Relaxed structures: P3121 BeF2(10-10) on R3m InGaZnO4(11-20)

4 cells of BeF2(10-10) on 2 of InGaZnO4(11-20), with [1-210] along [2-201]; the film is strained by +2.8% and +1.7% in the plane and −1.1% along its normal. The learned potential PET-MAD placed the film on the substrate, for up to three pairs of terminations. DFT then relaxed up to 6 Å on each side of the interface, with the rest of the substrate held and the rest of the film rigid, and the same atoms of each slab alone.

The strained slab of P3121 BeF2(10-10) alone (60 Be and 120 F atoms), relaxed in r2SCAN+rVV10:
180
Lattice="-3.822 8.5737 0 -11.4659 0 0 0 0 33.6" pbc="T T F"
F -3.412 2.18 7.044
F -5.329 6.481 7.049
F -9.669 0.942 7.489
F -11.591 5.222 7.487
F -0.914 1.671 7.563
F -2.833 5.954 7.559
F -6.941 0.347 7.713
F -8.86 4.617 7.718
Be -2.339 2.327 7.986
Be -4.251 6.621 7.986
Be -11.172 0.97 8.178
Be -13.093 5.252 8.177
Be -8.367 0.895 8.287
Be -10.286 5.18 8.283
Be -7.785 3.844 8.423
F -1.914 3.793 8.437
Be -9.694 8.134 8.412
F -3.813 8.084 8.436
F -8.015 2.392 8.637
F -9.928 6.681 8.609
F -4.666 0.041 9.112
F -6.575 4.335 9.108
F -2.829 1.758 9.444
F -4.738 6.053 9.445
F -10.854 1.793 9.488
F -12.774 6.073 9.488
F -8.462 0.028 9.552
F -10.387 4.329 9.559
Be -3.95 1.044 10.152
Be -5.859 5.335 10.15
Be -10.875 3.059 10.348
Be -12.785 7.339 10.346
F -5.239 1.758 10.716
F -7.148 6.045 10.716
F -12.26 3.389 10.903
F -14.167 7.684 10.901
F -3.282 0.412 11.424
F -5.191 4.699 11.421
F -9.847 2.822 11.472
F -11.759 7.098 11.472
F -0.773 0.511 11.947
F -7.51 1.95 11.895
F -2.683 4.797 11.946
F -9.42 6.236 11.895
Be -6.036 1.497 12.037
Be -7.946 5.784 12.036
Be -13.025 3.753 12.182
Be -14.935 8.041 12.18
Be -2.194 0.912 12.439
Be -8.641 2.875 12.424
F -8.02 4.284 12.414
Be -4.104 5.198 12.438
Be -10.553 7.159 12.423
F -9.936 8.569 12.412
F -2.24 2.446 12.679
F -4.149 6.733 12.674
F -10.046 0.056 13.162
F -5.269 2.2 13.162
F -11.957 4.343 13.162
F -7.18 6.487 13.162
F -2.498 0.256 13.807
F -9.186 2.4 13.807
F -4.409 4.543 13.807
F -11.097 6.686 13.807
Be -9.891 1.102 14.292
Be -5.114 3.245 14.292
Be -11.802 5.389 14.292
Be -7.025 7.532 14.292
F -11.329 1.429 14.781
F -6.552 3.572 14.781
F -13.24 5.716 14.781
F -8.463 7.859 14.781
F -9.009 0.516 15.419
F -4.232 2.66 15.419
F -10.92 4.803 15.419
F -6.143 6.947 15.419
F -6.506 0.599 15.911
F -1.728 2.742 15.911
F -8.417 4.886 15.911
F -3.639 7.029 15.911
Be -12.076 1.687 16.111
Be -7.299 3.83 16.111
Be -13.987 5.974 16.111
Be -9.21 8.117 16.111
Be -7.923 0.982 16.43
Be -3.145 3.126 16.43
Be -9.834 5.269 16.43
Be -5.056 7.412 16.43
F -1.27 0.376 16.632
F -7.959 2.52 16.632
F -3.181 4.663 16.632
F -9.87 6.807 16.632
F -4.313 0.056 17.114
F -11.002 2.2 17.114
F -6.224 4.343 17.114
F -12.913 6.487 17.114
F -8.231 0.256 17.759
F -3.453 2.4 17.759
F -10.142 4.543 17.759
F -5.364 6.686 17.759
Be -4.158 1.102 18.244
Be -10.847 3.245 18.244
Be -6.069 5.389 18.244
Be -12.758 7.532 18.244
F -5.596 1.429 18.733
F -12.285 3.572 18.733
F -7.508 5.716 18.733
F -14.196 7.859 18.733
F -3.276 0.516 19.371
F -9.965 2.66 19.371
F -5.188 4.803 19.371
F -11.876 6.947 19.371
F -0.773 0.599 19.863
F -7.461 2.742 19.863
F -2.684 4.886 19.863
F -9.372 7.029 19.863
Be -6.343 1.687 20.063
Be -13.032 3.83 20.063
Be -8.254 5.974 20.063
Be -14.943 8.117 20.063
Be -2.189 0.982 20.382
Be -8.878 3.126 20.382
Be -4.101 5.269 20.382
Be -10.789 7.412 20.382
F -7.003 0.376 20.584
F -2.226 2.52 20.584
F -8.914 4.663 20.584
F -4.137 6.807 20.584
F -10.046 0.056 21.066
F -5.269 2.2 21.066
F -11.957 4.343 21.066
F -7.18 6.487 21.066
F -2.497 0.249 21.712
F -9.185 2.393 21.712
F -4.408 4.536 21.712
F -11.096 6.68 21.712
Be -9.908 1.106 22.194
Be -5.13 3.249 22.194
Be -11.819 5.393 22.194
Be -7.041 7.536 22.194
F -11.335 1.452 22.689
F -6.557 3.596 22.689
F -13.246 5.739 22.689
F -8.468 7.883 22.689
F -9.068 0.515 23.353
F -4.29 2.659 23.353
F -10.979 4.802 23.353
F -6.201 6.945 23.353
F -6.564 0.557 23.738
F -1.787 2.7 23.738
F -8.476 4.844 23.738
F -3.698 6.987 23.738
Be -12.13 1.668 23.995
Be -7.353 3.811 23.995
Be -14.041 5.955 23.995
Be -9.264 8.098 23.995
Be -7.928 0.974 24.327
Be -3.151 3.117 24.327
Be -9.839 5.26 24.327
Be -5.062 7.404 24.327
F -1.282 0.354 24.504
F -7.97 2.497 24.504
F -3.193 4.641 24.504
F -9.881 6.784 24.504
F -4.46 0.125 25.049
F -11.148 2.268 25.049
F -6.37 4.412 25.049
F -13.059 6.555 25.049
F -8.244 0.215 25.647
F -3.467 2.358 25.647
F -10.155 4.502 25.647
F -5.378 6.645 25.647
Be -4.618 1.402 25.853
Be -11.306 3.546 25.853
Be -6.529 5.689 25.853
Be -13.217 7.832 25.853
F -5.807 1.712 26.537
F -12.495 3.856 26.537
F -7.718 5.999 26.537
F -14.406 8.143 26.537
